Relaxed surfaces of Al4Pd4Ga (R-3m)

Miller indices refer to the conventional cell with roughly a = 4.3 Å, c = 52.0 Å. A slab's termination, or an adsorbate's site, needn't be the most stable one. Unless it was free, the lattice is the bulk crystal's, which may come from another functional.

A (11-20) slab (32 Al, 8 Ga and 32 Pd atoms), relaxed in RPBE:
72
Lattice="7.5116 0 0 2.5039 17.6072 0 0 0 20.7852" pbc="T T F"
Al 2.538 7.046 7.05
Al 5.008 8.804 7.047
Al 7.477 10.561 7.05
Ga 2.577 1.838 7.14
Al 7.551 5.308 7.125
Pd 7.515 7.941 7.146
Pd 2.501 9.667 7.146
Al 2.465 12.299 7.125
Ga 7.438 15.769 7.14
Al 0 0 7.23
Pd 5.055 0.801 7.226
Pd 2.488 4.427 7.23
Pd 5.047 6.097 7.188
Pd 4.969 11.51 7.188
Pd 7.528 13.18 7.23
Pd 4.961 16.806 7.226
Al 4.933 3.404 7.288
Al 5.082 14.203 7.288
Al 6.263 7.098 9.223
Al 1.252 8.804 9.23
Al 3.753 10.509 9.223
Al 3.756 0 9.281
Ga 6.299 1.884 9.277
Al 1.275 3.41 9.265
Pd 6.302 4.446 9.348
Al 3.766 5.194 9.269
Al 6.249 12.414 9.269
Pd 3.714 13.161 9.348
Al 8.74 14.197 9.265
Ga 3.716 15.723 9.277
Pd 1.245 0.86 9.409
Pd 1.251 6.129 9.393
Pd 3.74 7.857 9.38
Pd 6.276 9.751 9.38
Pd 8.764 11.478 9.393
Pd 8.771 16.747 9.409
Pd 5 0.86 11.377
Pd 2.546 4.446 11.438
Pd 5.007 6.129 11.392
Pd 7.495 7.857 11.405
Pd 2.52 9.751 11.405
Pd 5.008 11.478 11.392
Pd 7.469 13.161 11.438
Pd 5.015 16.747 11.377
Al 0 0 11.504
Ga 2.544 1.884 11.508
Al 5.031 3.41 11.52
Al 7.522 5.194 11.516
Al 2.493 12.414 11.516
Al 4.984 14.197 11.52
Ga 7.472 15.723 11.508
Al 2.507 7.098 11.562
Al 5.008 8.804 11.555
Al 7.509 10.509 11.562
Al 1.178 3.404 13.498
Al 8.838 14.203 13.498
Al 3.756 0 13.555
Pd 1.299 0.801 13.56
Ga 6.333 1.838 13.645
Pd 6.243 4.427 13.555
Pd 1.291 6.097 13.597
Pd 3.759 7.941 13.639
Pd 6.257 9.667 13.639
Pd 8.725 11.51 13.597
Pd 3.772 13.18 13.555
Ga 3.682 15.769 13.645
Pd 8.716 16.806 13.56
Al 3.795 5.308 13.66
Al 6.294 7.046 13.736
Al 1.252 8.804 13.738
Al 3.722 10.561 13.736
Al 6.22 12.299 13.66

A (11-20) slab with CO added as an adsorbate (32 Al, 1 C, 8 Ga, 1 O and 32 Pd atoms), relaxed in RPBE with the first 36 atoms held:
74
Lattice="7.5116 0 0 2.5039 17.6072 0 0 0 20.7852" pbc="T T F"
Al 2.538 7.046 5.8
Al 5.008 8.804 5.797
Al 7.477 10.561 5.8
Ga 2.577 1.838 5.89
Al 7.551 5.308 5.875
Pd 5.047 6.097 5.938
Pd 7.515 7.941 5.896
Pd 2.501 9.667 5.896
Pd 4.969 11.51 5.938
Al 2.465 12.299 5.875
Ga 7.438 15.769 5.89
Al 0 0 5.98
Pd 5.055 0.801 5.976
Al 4.933 3.404 6.038
Pd 2.488 4.427 5.98
Pd 7.528 13.18 5.98
Al 5.082 14.203 6.038
Pd 4.961 16.806 5.976
Al 3.756 0 8.031
Ga 6.299 1.884 8.027
Al 1.275 3.41 8.015
Al 3.766 5.194 8.019
Al 6.263 7.098 7.973
Al 1.252 8.804 7.98
Al 3.753 10.509 7.973
Al 6.249 12.414 8.019
Al 8.74 14.197 8.015
Ga 3.716 15.723 8.027
Pd 6.302 4.446 8.098
Pd 1.251 6.129 8.143
Pd 3.74 7.857 8.13
Pd 6.276 9.751 8.13
Pd 8.764 11.478 8.143
Pd 3.714 13.161 8.098
Pd 1.245 0.86 8.159
Pd 8.771 16.747 8.159
Pd 5.014 0.871 10.101
Pd 5 6.114 10.141
Pd 5.004 11.478 10.141
Pd 2.534 4.435 10.196
Pd 7.498 7.854 10.155
Pd 2.523 9.749 10.154
Pd 7.465 13.161 10.186
Ga 7.488 15.723 10.244
Pd 4.995 16.788 10.201
Al 0.027 0.094 10.291
Ga 2.531 1.872 10.269
Al 5.029 3.406 10.263
Al 7.512 5.199 10.262
Al 2.507 7.091 10.32
Al 5.009 8.796 10.308
Al 7.507 10.509 10.316
Al 2.485 12.42 10.261
Al 4.997 14.201 10.256
Al 1.13 3.392 12.181
Pd 6.232 4.412 12.302
Pd 3.765 13.15 12.3
Al 8.81 14.185 12.267
Ga 3.64 15.71 12.268
Pd 8.748 16.799 12.303
Al 6.347 17.59 12.259
Ga 6.253 1.833 12.43
Al 3.793 5.308 12.414
Pd 1.288 6.093 12.353
Pd 3.762 7.94 12.395
Pd 6.255 9.661 12.389
Pd 8.723 11.5 12.353
Al 6.221 12.3 12.408
Al 6.29 7.033 12.488
Al 8.759 8.795 12.482
Al 3.719 10.551 12.495
Pd 1.4 0.77 12.565
C 1.672 0.925 14.5
O 1.79 1.063 15.64

A (11-20) slab with CO added as an adsorbate (32 Al, 1 C, 8 Ga, 1 O and 32 Pd atoms), relaxed in RPBE with the first 36 atoms held:
74
Lattice="7.5116 0 0 2.5039 17.6072 0 0 0 20.7852" pbc="T T F"
Al 2.538 7.046 5.8
Al 5.008 8.804 5.797
Al 7.477 10.561 5.8
Ga 2.577 1.838 5.89
Al 7.551 5.308 5.875
Pd 5.047 6.097 5.938
Pd 7.515 7.941 5.896
Pd 2.501 9.667 5.896
Pd 4.969 11.51 5.938
Al 2.465 12.299 5.875
Ga 7.438 15.769 5.89
Al 0 0 5.98
Pd 5.055 0.801 5.976
Al 4.933 3.404 6.038
Pd 2.488 4.427 5.98
Pd 7.528 13.18 5.98
Al 5.082 14.203 6.038
Pd 4.961 16.806 5.976
Al 3.756 0 8.031
Ga 6.299 1.884 8.027
Al 1.275 3.41 8.015
Al 3.766 5.194 8.019
Al 6.263 7.098 7.973
Al 1.252 8.804 7.98
Al 3.753 10.509 7.973
Al 6.249 12.414 8.019
Al 8.74 14.197 8.015
Ga 3.716 15.723 8.027
Pd 6.302 4.446 8.098
Pd 1.251 6.129 8.143
Pd 3.74 7.857 8.13
Pd 6.276 9.751 8.13
Pd 8.764 11.478 8.143
Pd 3.714 13.161 8.098
Pd 1.245 0.86 8.159
Pd 8.771 16.747 8.159
Pd 5.007 0.865 10.134
Pd 5.008 6.126 10.132
Pd 7.491 7.881 10.141
Pd 5.002 11.489 10.14
Pd 5.021 16.746 10.113
Pd 2.514 4.436 10.239
Pd 2.514 9.759 10.159
Pd 7.471 13.166 10.182
Al 2.501 17.58 10.246
Ga 2.543 1.878 10.265
Al 5.013 3.412 10.268
Al 7.516 5.215 10.274
Al 2.51 7.105 10.304
Al 5.004 8.814 10.307
Al 7.499 10.526 10.318
Al 2.489 12.427 10.268
Al 4.98 14.206 10.276
Ga 7.468 15.727 10.251
Pd 1.292 0.755 12.29
Al 1.176 3.4 12.272
Pd 6.243 4.431 12.301
Pd 1.259 6.18 12.329
Pd 3.763 13.187 12.312
Al 8.821 14.215 12.256
Pd 8.706 16.801 12.312
Al 6.251 17.549 12.306
Ga 6.333 1.832 12.371
Al 3.8 5.342 12.38
Pd 3.755 7.96 12.388
Pd 6.24 9.696 12.394
Pd 8.717 11.528 12.355
Al 6.215 12.332 12.407
Ga 3.674 15.76 12.415
Al 6.272 7.07 12.479
Al 8.75 8.835 12.48
Al 3.711 10.58 12.489
C 1.883 3.404 14.187
O 2.145 3.325 15.309

A (0 1 -1 11) slab (24 Al, 6 Ga and 24 Pd atoms), relaxed in RPBE with the first 21 atoms held:
54
Lattice="4.3368 0 0 2.1684 22.3531 0 0 0 22.7675" pbc="T T F"
Al 4.337 5.392 9.711
Pd 2.168 3.86 10.102
Al 2.168 11.984 10.098
Pd 4.337 10.396 10.446
Ga 4.337 18.415 10.361
Al 4.337 2.477 10.609
Pd 2.168 16.829 10.709
Pd 2.168 0.918 10.98
Al 2.168 9.048 10.981
Al 4.337 15.411 11.19
Pd 4.337 7.552 11.4
Al 2.168 21.775 11.399
Pd 2.168 13.994 11.671
Al 2.168 5.993 11.77
Pd 4.337 20.427 11.934
Ga 4.337 12.408 12.019
Pd 4.337 4.61 12.278
Al 2.168 18.839 12.281
Al 2.168 3.078 12.669
Pd 4.337 1.546 13.06
Al 4.337 9.67 13.057
Pd 4.337 6.114 7.391
Al 2.168 4.758 7.609
Pd 2.168 12.588 7.64
Al 4.337 13.979 7.578
Ga 2.168 20.456 7.751
Al 4.337 11.169 7.86
Pd 4.337 19.069 7.881
Pd 4.337 3.249 8.121
Al 2.168 17.628 8.142
Al 2.168 1.787 8.362
Pd 2.168 9.844 8.526
Al 4.337 8.342 8.684
Pd 4.337 16.266 8.709
Pd 4.337 0.393 8.961
Ga 2.168 14.762 9.032
Pd 2.168 6.969 9.297
Al 4.337 21.221 9.326
Ga 2.168 16.092 13.331
Pd 2.168 8.089 13.411
Al 2.168 0.144 13.732
Pd 4.337 14.582 13.67
Al 4.337 6.699 14.003
Pd 2.168 21.051 13.96
Pd 2.168 5.205 14.272
Al 2.168 13.235 14.252
Pd 4.337 11.787 14.519
Al 4.337 19.692 14.534
Ga 2.168 10.396 14.618
Pd 2.168 18.268 14.741
Al 4.337 16.866 14.795
Al 4.337 3.767 14.862
Pd 2.168 2.312 15.14
Al 4.337 0.864 15.523

A (0 1 -1 11) slab (24 Al, 6 Ga and 24 Pd atoms), relaxed in RPBE with the first 29 atoms held:
54
Lattice="4.3368 0 0 2.1684 22.3531 0 0 0 22.7675" pbc="T T F"
Pd 4.337 6.114 6.141
Al 4.337 13.979 6.328
Al 2.168 4.758 6.359
Pd 2.168 12.588 6.39
Ga 2.168 20.456 6.501
Al 4.337 11.169 6.61
Pd 4.337 19.069 6.631
Pd 4.337 3.249 6.871
Al 2.168 17.628 6.892
Al 2.168 1.787 7.112
Pd 2.168 9.844 7.276
Al 4.337 8.342 7.434
Pd 4.337 16.266 7.459
Pd 4.337 0.393 7.711
Ga 2.168 14.762 7.782
Pd 2.168 6.969 8.047
Al 4.337 21.221 8.076
Al 4.337 5.392 8.461
Al 2.168 11.984 8.848
Pd 2.168 3.86 8.852
Ga 4.337 18.415 9.111
Pd 4.337 10.396 9.196
Al 4.337 2.477 9.359
Pd 2.168 16.829 9.459
Pd 2.168 0.918 9.73
Al 2.168 9.048 9.731
Al 4.337 15.411 9.94
Pd 4.337 7.552 10.15
Al 2.168 21.775 10.149
Pd 2.169 14.027 10.391
Al 2.168 6.001 10.509
Ga 4.338 12.463 10.692
Pd 4.336 20.475 10.708
Pd 4.337 4.54 10.945
Al 2.167 18.919 10.976
Al 2.168 3.049 11.469
Pd 4.337 1.49 11.672
Al 4.338 9.61 11.785
Ga 2.169 16.11 12.069
Pd 2.168 8.058 12.156
Pd 4.337 14.589 12.413
Al 2.169 0.18 12.528
Al 4.337 6.661 12.73
Pd 2.168 21.079 12.722
Pd 2.169 5.194 12.995
Al 2.169 13.227 12.96
Pd 4.336 11.778 13.189
Ga 2.168 10.399 13.299
Al 4.337 19.714 13.289
Pd 2.168 18.293 13.444
Al 4.337 16.891 13.513
Al 4.336 3.776 13.6
Pd 2.167 2.347 13.946
Al 4.336 0.922 14.233

A (0 1 -1 11) slab (24 Al, 6 Ga and 24 Pd atoms), relaxed in RPBE with the first 27 atoms held:
54
Lattice="4.3368 0 0 2.1684 22.3531 0 0 0 22.7675" pbc="T T F"
Al 4.337 0.864 5.995
Pd 2.168 2.312 6.378
Al 4.337 3.767 6.655
Al 4.337 16.866 6.723
Pd 2.168 18.268 6.777
Ga 2.168 10.396 6.899
Pd 4.337 11.787 6.999
Al 4.337 19.692 6.983
Pd 2.168 5.205 7.245
Al 2.168 13.235 7.266
Al 4.337 6.699 7.515
Pd 2.168 21.051 7.557
Al 2.168 0.144 7.785
Pd 4.337 14.582 7.847
Pd 2.168 8.089 8.106
Ga 2.168 16.092 8.187
Pd 4.337 1.546 8.457
Al 4.337 9.67 8.461
Al 2.168 3.078 8.848
Pd 4.337 4.61 9.239
Al 2.168 18.839 9.236
Ga 4.337 12.408 9.498
Pd 4.337 20.427 9.583
Al 2.168 5.993 9.747
Pd 2.168 13.994 9.847
Pd 4.337 7.552 10.117
Al 2.168 21.775 10.118
Al 4.337 15.38 10.332
Pd 2.169 0.931 10.465
Al 2.169 9.031 10.484
Pd 2.168 16.8 10.772
Al 4.337 2.459 10.917
Pd 4.337 10.356 11.02
Ga 4.338 18.36 11.081
Pd 2.168 3.919 11.29
Al 2.169 11.917 11.36
Al 4.337 5.402 11.752
Pd 2.169 6.969 12.212
Al 4.336 21.225 12.166
Pd 4.336 0.394 12.538
Ga 2.168 14.745 12.476
Al 4.337 8.332 12.827
Pd 4.336 16.25 12.792
Pd 2.168 9.822 12.955
Al 2.168 1.81 13.097
Al 2.168 17.621 13.332
Pd 4.336 3.258 13.357
Al 4.336 11.147 13.62
Pd 4.338 19.055 13.574
Ga 2.17 20.434 13.717
Pd 2.168 12.558 13.828
Al 2.168 4.747 13.858
Al 4.337 13.95 13.91
Pd 4.337 6.097 14.092

A (0 1 -1 11) slab with CO added as an adsorbate (48 Al, 1 C, 12 Ga, 1 O and 48 Pd atoms), relaxed in RPBE with the first 54 atoms held:
110
Lattice="8.6736 0 0 2.1684 22.3531 0 0 0 22.7675" pbc="T T F"
Al 4.337 0.864 5.995
Al 8.674 0.864 5.995
Pd 2.168 2.312 6.378
Pd 6.505 2.312 6.378
Al 4.337 3.767 6.655
Al 8.674 3.767 6.655
Al 4.337 16.866 6.723
Al 8.674 16.866 6.723
Pd 2.168 18.268 6.777
Pd 6.505 18.268 6.777
Ga 2.168 10.396 6.899
Ga 6.505 10.396 6.899
Pd 4.337 11.787 6.999
Pd 8.674 11.787 6.999
Al 4.337 19.692 6.983
Al 8.674 19.692 6.983
Pd 2.168 5.205 7.245
Pd 6.505 5.205 7.245
Al 2.168 13.235 7.266
Al 6.505 13.235 7.266
Al 4.337 6.699 7.515
Al 8.674 6.699 7.515
Pd 2.168 21.051 7.557
Pd 6.505 21.051 7.557
Al 2.168 0.144 7.785
Al 6.505 0.144 7.785
Pd 4.337 14.582 7.847
Pd 8.674 14.582 7.847
Pd 2.168 8.089 8.106
Pd 6.505 8.089 8.106
Ga 2.168 16.092 8.187
Ga 6.505 16.092 8.187
Pd 4.337 1.546 8.457
Pd 8.674 1.546 8.457
Al 4.337 9.67 8.461
Al 8.674 9.67 8.461
Al 2.168 3.078 8.848
Al 6.505 3.078 8.848
Pd 4.337 4.61 9.239
Pd 8.674 4.61 9.239
Al 2.168 18.839 9.236
Al 6.505 18.839 9.236
Ga 4.337 12.408 9.498
Ga 8.674 12.408 9.498
Pd 4.337 20.427 9.583
Pd 8.674 20.427 9.583
Al 2.168 5.993 9.747
Al 6.505 5.993 9.747
Pd 2.168 13.994 9.847
Pd 6.505 13.994 9.847
Pd 4.337 7.552 10.117
Pd 8.674 7.552 10.117
Al 2.168 21.775 10.118
Al 6.505 21.775 10.118
Al 4.338 15.38 10.333
Al 8.674 15.381 10.333
Pd 2.169 0.935 10.465
Pd 6.506 0.935 10.466
Al 2.168 9.029 10.478
Al 6.506 9.029 10.478
Pd 2.17 16.8 10.779
Pd 6.507 16.799 10.78
Al 4.338 2.468 10.921
Al 8.675 2.46 10.924
Pd 4.338 10.35 11.021
Pd 8.675 10.354 11.021
Ga 4.34 18.36 11.077
Ga 8.676 18.359 11.077
Pd 2.168 3.914 11.281
Pd 6.508 3.914 11.282
Al 2.17 11.912 11.351
Al 6.508 11.913 11.351
Al 8.675 5.389 11.745
Al 4.339 5.402 11.806
Pd 2.19 6.953 12.209
Pd 6.489 6.953 12.209
Al 4.337 21.24 12.166
Al 8.674 21.239 12.166
Pd 4.337 0.404 12.542
Pd 8.674 0.395 12.543
Ga 2.169 14.746 12.475
Ga 6.506 14.746 12.475
Al 8.676 8.324 12.827
Pd 4.337 16.251 12.796
Pd 8.675 16.251 12.797
Al 4.339 8.318 12.859
Pd 2.17 9.815 12.946
Pd 6.505 9.815 12.945
Al 2.171 1.81 13.111
Al 6.507 1.81 13.111
Al 2.171 17.614 13.331
Al 6.507 17.612 13.333
Pd 4.339 3.267 13.37
Pd 8.677 3.253 13.371
Al 4.338 11.126 13.619
Al 8.675 11.129 13.617
Pd 4.341 19.059 13.573
Pd 8.676 19.059 13.573
Ga 2.172 20.452 13.724
Ga 6.508 20.454 13.72
Al 2.175 4.736 13.84
Al 6.505 4.735 13.841
Pd 2.171 12.551 13.823
Pd 6.507 12.551 13.823
Al 4.339 13.954 13.909
Al 8.675 13.955 13.91
Pd 8.677 6.09 14.076
Pd 4.341 6.129 14.262
C 4.333 6.745 16.152
O 4.32 7.061 17.26

A (0 1 -1 11) slab with CO added as an adsorbate (48 Al, 1 C, 12 Ga, 1 O and 48 Pd atoms), relaxed in RPBE with the first 58 atoms held:
110
Lattice="8.6736 0 0 2.1684 22.3531 0 0 0 22.7675" pbc="T T F"
Pd 4.337 6.114 6.141
Pd 8.674 6.114 6.141
Al 4.337 13.979 6.328
Al 8.674 13.979 6.328
Al 2.168 4.758 6.359
Al 6.505 4.758 6.359
Pd 2.168 12.588 6.39
Pd 6.505 12.588 6.39
Ga 2.168 20.456 6.501
Ga 6.505 20.456 6.501
Al 4.337 11.169 6.61
Al 8.674 11.169 6.61
Pd 4.337 19.069 6.631
Pd 8.674 19.069 6.631
Pd 4.337 3.249 6.871
Pd 8.674 3.249 6.871
Al 2.168 17.628 6.892
Al 6.505 17.628 6.892
Al 2.168 1.787 7.112
Al 6.505 1.787 7.112
Pd 2.168 9.844 7.276
Pd 6.505 9.844 7.276
Al 4.337 8.342 7.434
Al 8.674 8.342 7.434
Pd 4.337 16.266 7.459
Pd 8.674 16.266 7.459
Pd 4.337 0.393 7.711
Pd 8.674 0.393 7.711
Ga 2.168 14.762 7.782
Ga 6.505 14.762 7.782
Pd 2.168 6.969 8.047
Pd 6.505 6.969 8.047
Al 4.337 21.221 8.076
Al 8.674 21.221 8.076
Al 4.337 5.392 8.461
Al 8.674 5.392 8.461
Al 2.168 11.984 8.848
Al 6.505 11.984 8.848
Pd 2.168 3.86 8.852
Pd 6.505 3.86 8.852
Ga 4.337 18.415 9.111
Ga 8.674 18.415 9.111
Pd 4.337 10.396 9.196
Pd 8.674 10.396 9.196
Al 4.337 2.477 9.359
Al 8.674 2.477 9.359
Pd 2.168 16.829 9.459
Pd 6.505 16.829 9.459
Pd 2.168 0.918 9.73
Pd 6.505 0.918 9.73
Al 2.168 9.048 9.731
Al 6.505 9.048 9.731
Al 4.337 15.411 9.94
Al 8.674 15.411 9.94
Pd 4.337 7.552 10.15
Pd 8.674 7.552 10.15
Al 2.168 21.775 10.149
Al 6.505 21.775 10.149
Pd 2.168 14.024 10.397
Pd 6.505 14.025 10.392
Al 2.172 5.999 10.511
Al 6.501 6 10.511
Ga 4.335 12.461 10.69
Ga 8.672 12.462 10.69
Pd 4.337 20.476 10.683
Pd 8.671 20.476 10.682
Pd 4.336 4.528 10.947
Pd 8.674 4.55 10.942
Al 6.503 18.937 10.928
Al 2.165 18.873 11.089
Al 2.164 3.046 11.474
Al 6.508 3.046 11.474
Pd 4.337 1.489 11.675
Pd 8.673 1.488 11.67
Al 4.335 9.602 11.789
Al 8.677 9.601 11.791
Ga 2.169 16.144 12.072
Ga 6.506 16.094 12.052
Pd 2.169 8.06 12.157
Pd 6.505 8.06 12.157
Pd 4.329 14.584 12.412
Pd 8.683 14.585 12.413
Al 2.163 0.183 12.529
Al 6.509 0.183 12.529
Al 4.336 6.659 12.736
Al 8.673 6.662 12.74
Pd 2.168 21.044 12.68
Pd 6.505 21.086 12.723
Pd 2.167 5.199 12.996
Pd 6.506 5.199 12.997
Al 2.168 13.231 12.954
Al 6.505 13.234 12.952
Pd 4.335 11.778 13.193
Pd 8.671 11.778 13.192
Al 4.339 19.7 13.219
Al 8.669 19.7 13.218
Ga 2.167 10.382 13.307
Ga 6.504 10.388 13.29
Pd 6.504 18.289 13.383
Al 4.357 16.869 13.477
Al 8.653 16.871 13.476
Al 4.336 3.778 13.604
Al 8.673 3.771 13.595
Pd 2.168 18.25 13.782
Pd 2.167 2.345 13.946
Pd 6.504 2.345 13.945
Al 4.335 0.941 14.235
Al 8.672 0.932 14.229
C 2.171 18.272 15.757
O 2.171 18.291 16.911
